Relaxed crystal structures

LiP3 (Pmn21), relaxed in r2SCAN+rVV10:
{"group": "Pmn2_1", "cell": {"a": 12.456, "b": 5.717, "c": 6.49}, "sites": [["Li", "2a", 0, 0.0978, 0.375], ["Li", "4b", 0.1962, 0.1511, 0.7385], ["P", "4b", 0.0932, 0.525, 0.2481], ["P", "4b", 0.0934, 0.5349, 0.7207], ["P", "4b", 0.1293, 0.7607, -0.013], ["P", "2a", 0, 0.0141, -0.0114], ["P", "4b", 0.1339, 0.7845, 0.4811]]}

LiP3 (P3112), relaxed in r2SCAN+rVV10:
{"group": "P3_112", "cell": {"a": 6.597, "c": 6.275}, "sites": [["Li", "3a", 0.5437, 0.4563, "1/3"], ["P", "3a", 0.8272, 0.1728, "1/3"], ["P", "6c", 0.0883, 0.8421, 0.1612]]}

LiP3 (I212121), relaxed in r2SCAN+rVV10:
{"group": "I2_12_12_1", "cell": {"a": 7.526, "b": 9.344, "c": 4.595}, "sites": [["Li", "4b", 0.25, 0.309, 0], ["P", "4a", 0.5551, 0, 0.25], ["P", "8d", 0.3815, 0.09, 0.5933]]}

LiP3 (P21/m), relaxed in r2SCAN+rVV10:
{"group": "P2_1/m", "cell": {"a": 6.474, "b": 7.23, "c": 10.4, "beta": 97.1}, "sites": [["Li", "2e", 0.3854, 0.25, 0.4952], ["Li", "2e", 0.1706, 0.75, 0.3564], ["Li", "2e", 0.4265, 0.75, 0.1231], ["P", "4f", 0.1651, 0.415, 0.1566], ["P", "4f", 0.6474, 0.4162, 0.1654], ["P", "4f", 0.937, 0.4707, 0.2917], ["P", "2e", 0.9769, 0.25, 0.4328], ["P", "4f", 0.4296, 0.4688, 0.3045]]}

LiP3 (Cmcm), relaxed in r2SCAN+rVV10:
{"group": "Cmcm", "cell": {"a": 7.684, "b": 11.723, "c": 3.422}, "sites": [["Li", "4c", 0, 0.6869, 0.25], ["P", "4c", 0, 0.1653, 0.25], ["P", "8g", 0.2323, 0.0638, 0.25]]}

PbP3 (R-3m), relaxed in r2SCAN+rVV10:
{"group": "R-3m", "cell": {"a": 7.576, "c": 11.146}, "sites": [["Pb", "6c", 0, 0, 0.2482], ["P", "18h", 0.1498, 0.8502, 0.5451]]}

AsP3 (P21/m), relaxed in r2SCAN+rVV10:
{"group": "P2_1/m", "cell": {"a": 4.53, "b": 3.387, "c": 10.793, "beta": 90.74}, "sites": [["As", "2e", 0.1134, 0.25, 0.3552], ["P", "2e", 0.9308, 0.25, 0.1466], ["P", "2e", 0.6071, 0.75, 0.1479], ["P", "2e", 0.4643, 0.75, 0.3451]]}
